Relaxed surfaces of Nb4Hf3Ba2Sr2O15 (P21/c)

Miller indices refer to the conventional cell with roughly a = 20.6 Å, b = 5.9 Å, c = 5.9 Å, beta = 90.0°. A slab's termination, or an adsorbate's site, needn't be the most stable one. Unless it was free, the lattice is the bulk crystal's, which may come from another functional.

A (100) slab (4 Ba, 6 Hf, 8 Nb, 30 O and 4 Sr atoms), relaxed in r2SCAN with the first 24 atoms held:
52
Lattice="5.8743 0 0 0 5.8793 0 0 0 34.3826" pbc="T T F"
O 4.215 1.268 13.794
O 4.597 4.208 13.794
Hf 2.937 2.93 14.05
Hf 0 5.87 14.05
O 1.277 1.652 14.306
O 1.66 4.592 14.306
Sr 2.936 0.114 16.09
O 3.288 2.855 16.076
Sr 0.001 3.053 16.09
O 5.523 5.795 16.076
O 1.366 1.565 17.914
O 1.571 4.505 17.914
Hf 5.857 0.005 18.107
Hf 2.955 2.945 18.107
O 4.294 1.349 18.253
O 4.517 4.289 18.253
O 2.823 2.931 20.195
Ba 5.87 2.916 20.199
O 0.114 5.871 20.195
Ba 2.942 5.856 20.199
O 4.407 1.453 22.207
O 4.404 4.393 22.207
O 1.472 1.448 22.252
O 1.465 4.388 22.252
O 3.183 2.885 7.932
O 5.629 5.824 7.932
Ba 2.99 0.08 7.983
Ba 5.821 3.019 7.983
O 1.277 1.653 9.799
O 1.66 4.593 9.799
Hf 2.927 2.931 9.963
Hf 0.01 5.871 9.963
O 4.216 1.269 10.2
O 4.596 4.208 10.2
O 0.365 0.081 12.025
Sr 0.003 2.787 12.042
O 2.572 3.021 12.025
Sr 2.934 5.727 12.042
Nb 2.927 2.921 22.302
Nb 0.011 5.861 22.302
O 5.873 2.92 24.314
O 2.938 5.86 24.314
Nb 1.468 1.45 24.378
Nb 4.406 1.451 24.36
Nb 1.469 4.39 24.378
Nb 4.405 4.39 24.36
Nb 2.938 2.921 26.335
Nb -0.001 5.86 26.335
O 1.469 1.45 26.437
O 4.406 1.451 26.419
O 1.468 4.39 26.437
O 4.406 4.39 26.419

A (100) slab (4 Ba, 6 Hf, 8 Nb, 30 O and 4 Sr atoms), relaxed in r2SCAN with the first 22 atoms held:
52
Lattice="5.8743 0 0 0 5.8793 0 0 0 34.4483" pbc="T T F"
O 1.277 1.652 12.36
O 1.66 4.592 12.36
Sr 2.936 0.114 14.145
O 3.288 2.855 14.13
Sr 0.001 3.053 14.145
O 5.523 5.795 14.13
O 1.366 1.565 15.968
O 1.571 4.505 15.968
Hf 5.857 0.005 16.161
Hf 2.955 2.945 16.161
O 4.294 1.349 16.307
O 4.517 4.289 16.307
O 2.823 2.931 18.249
O 0.114 5.871 18.249
Ba 5.87 2.916 18.253
Ba 2.942 5.856 18.253
O 1.472 1.448 20.306
O 4.407 1.453 20.261
O 1.465 4.388 20.306
O 4.404 4.393 20.261
Nb 2.925 2.921 20.364
Nb 0.012 5.861 20.364
O 1.473 1.457 7.935
O 1.465 4.396 7.935
Hf 2.886 2.928 8.152
Hf 0.051 5.868 8.152
O 4.405 1.46 8.309
O 4.407 4.4 8.309
Sr 5.846 2.908 9.929
Sr 2.965 5.848 9.929
O 0.348 0.015 10.071
O 2.589 2.955 10.071
O 4.214 1.27 11.854
O 4.597 4.21 11.854
Hf 5.869 0.012 12.12
Hf 2.943 2.952 12.12
Nb 1.468 1.451 22.401
Nb 4.406 1.451 22.379
O 5.873 2.921 22.411
Nb 1.469 4.39 22.401
Nb 4.405 4.39 22.379
O 2.938 5.86 22.411
O 1.469 1.45 24.537
O 4.406 1.451 24.517
Nb 2.939 2.921 24.459
O 1.468 4.39 24.537
O 4.406 4.39 24.517
Nb 5.872 5.86 24.459
Ba 5.869 2.921 26.399
Ba 2.942 5.86 26.399
O 2.952 2.92 26.519
O 5.86 5.86 26.519

A (011) slab (12 Ba, 18 Hf, 24 Nb, 90 O and 12 Sr atoms), relaxed in r2SCAN with the first 52 atoms held:
156
Lattice="8.311 0 0 -0.0137 20.5903 0 0 0 26.5778" pbc="T T F"
Nb 0.008 0.008 12.145
O 0.006 2.131 12.145
O 4.169 2.086 12.145
Ba 6.248 4.139 12.147
O 0.159 6.085 12.141
O 4.011 6.424 12.141
Sr 1.993 8.247 12.056
Sr 6.147 8.247 12.057
O 3.886 10.032 12.144
O 0.273 10.544 12.145
O 0.149 14.153 12.149
O 4 14.492 12.148
Ba 2.073 16.438 12.136
Ba 6.222 16.438 12.142
O 4.153 18.445 12.144
O -0.009 18.491 12.144
O 2.073 20.583 12.145
Nb 4.151 20.569 12.145
O 6.228 20.583 12.145
Ba 2.086 4.139 12.153
Sr 2.166 12.329 12.234
Sr 6.323 12.329 12.232
O 4.355 12.314 13.923
O 0.305 8.261 14.025
O 6.236 10.031 13.951
O 4.239 4.141 14.137
O 6.235 6.423 14.073
O 6.237 14.491 14.068
O 0.085 16.432 14.147
Nb 2.088 0.006 14.222
Nb 0.001 2.027 14.231
Nb 4.174 2.027 14.215
O 2.087 2.13 14.221
O 6.243 2.085 14.228
Hf 0.006 6.229 14.197
Hf 4.136 6.229 14.222
Hf 0.004 10.287 14.222
Hf 4.159 10.287 14.222
Hf 0.002 14.344 14.248
Hf 4.182 14.344 14.223
O 6.231 18.444 14.224
Nb 0.006 18.547 14.213
O 2.076 18.489 14.217
Nb 4.145 18.547 14.23
Nb 6.23 20.567 14.223
O 8.233 4.141 14.298
O 4.08 16.432 14.308
O 2.081 6.083 14.377
O 8.014 12.313 14.419
O 2.083 14.151 14.372
O 3.964 8.26 14.522
O 2.082 10.543 14.494
O 6.241 0.003 7.917
O 2.073 20.58 7.922
Nb 4.164 -0.002 8.041
O 0.025 2.093 7.968
O 4.151 2.134 8.007
O 4.231 6.053 7.965
O 8.224 6.504 8.025
O 8.059 14.539 7.987
Ba 6.275 16.464 8.049
O 0 18.453 8.008
O 4.135 18.492 7.971
Nb -0.005 20.585 8.041
Ba 2.149 4.046 8.077
Ba 6.196 4.111 8.091
O 8.142 9.917 8.057
O 4.306 10.648 8.073
O 4.309 14.055 8.056
Ba 2.031 16.547 8.093
Sr 1.783 8.231 8.165
Sr 6.348 8.232 8.209
Sr 2.379 12.343 8.28
Sr 6.214 12.357 8.264
O 0.272 12.322 9.756
O 0.112 4.13 9.9
O 4.525 8.255 9.909
O 2.083 9.97 9.882
O 2.085 14.553 9.865
O 4.263 16.449 9.917
Nb 6.242 0.014 9.976
Nb 0.018 1.997 9.966
Nb 4.155 1.994 10.013
Hf 4.151 6.227 9.967
Hf 8.29 6.194 10.042
O 2.072 6.453 9.955
Hf 0.012 10.314 10.05
Hf 0.024 14.36 9.979
Nb 4.169 18.581 9.969
Nb 8.291 18.584 10.011
Nb 2.073 20.568 9.979
O 2.085 2.085 10.081
O 6.244 2.144 10.071
O 4.049 4.128 10.083
O 6.232 6.02 10.149
Hf 4.166 10.28 10.057
Hf 4.172 14.374 10.061
O 8.226 16.459 10.094
O 2.076 18.441 10.074
O 6.228 18.498 10.076
O 6.242 14.13 10.249
O 8.059 8.249 10.342
O 6.245 10.592 10.301
O 3.827 12.324 10.324
Ba 2.082 4.135 16.346
O 4.311 6.073 16.296
O 8.18 6.414 16.303
Sr 2.049 8.237 16.322
Sr 6.136 8.228 16.336
O 8.084 9.998 16.281
O 4.422 10.566 16.274
O 4.279 14.181 16.318
O 8.211 14.467 16.32
Nb 4.166 -0.001 16.425
O 0.012 2.09 16.367
O 4.165 2.117 16.371
Ba 6.249 4.123 16.366
Sr 2.093 12.335 16.444
Ba 2.079 16.44 16.354
Ba 6.226 16.45 16.359
O 0 18.453 16.368
O 4.151 18.482 16.365
Nb -0.003 20.573 16.425
O 2.074 20.583 16.372
O 6.23 20.58 16.373
Sr 6.304 12.34 16.483
O 2.086 10.266 17.985
O 4.162 8.252 18.085
O 0.04 12.313 18.134
O 0.016 4.13 18.235
O 2.086 6.208 18.154
Hf 4.167 6.192 18.227
Hf 8.294 10.219 18.21
Hf 4.184 10.318 18.194
O 2.082 14.391 18.215
O 4.17 16.442 18.237
Nb 0.01 2.065 18.345
O 4.146 4.102 18.333
Hf 8.294 6.241 18.256
Hf 4.177 14.346 18.275
Hf 0.004 14.385 18.262
O -0.007 16.462 18.334
Nb 4.153 18.515 18.344
Nb 6.245 -0.001 18.393
Nb 4.164 2.066 18.356
O 6.23 6.201 18.362
O 6.241 10.308 18.351
O 6.247 14.337 18.369
Nb 0 18.51 18.354
Nb 2.073 20.568 18.392
O 4.093 12.335 18.502
O 6.245 2.084 18.623
O 0.047 8.233 18.576
O 2.08 18.483 18.621
O 6.23 18.508 18.631
O 2.083 2.051 18.655
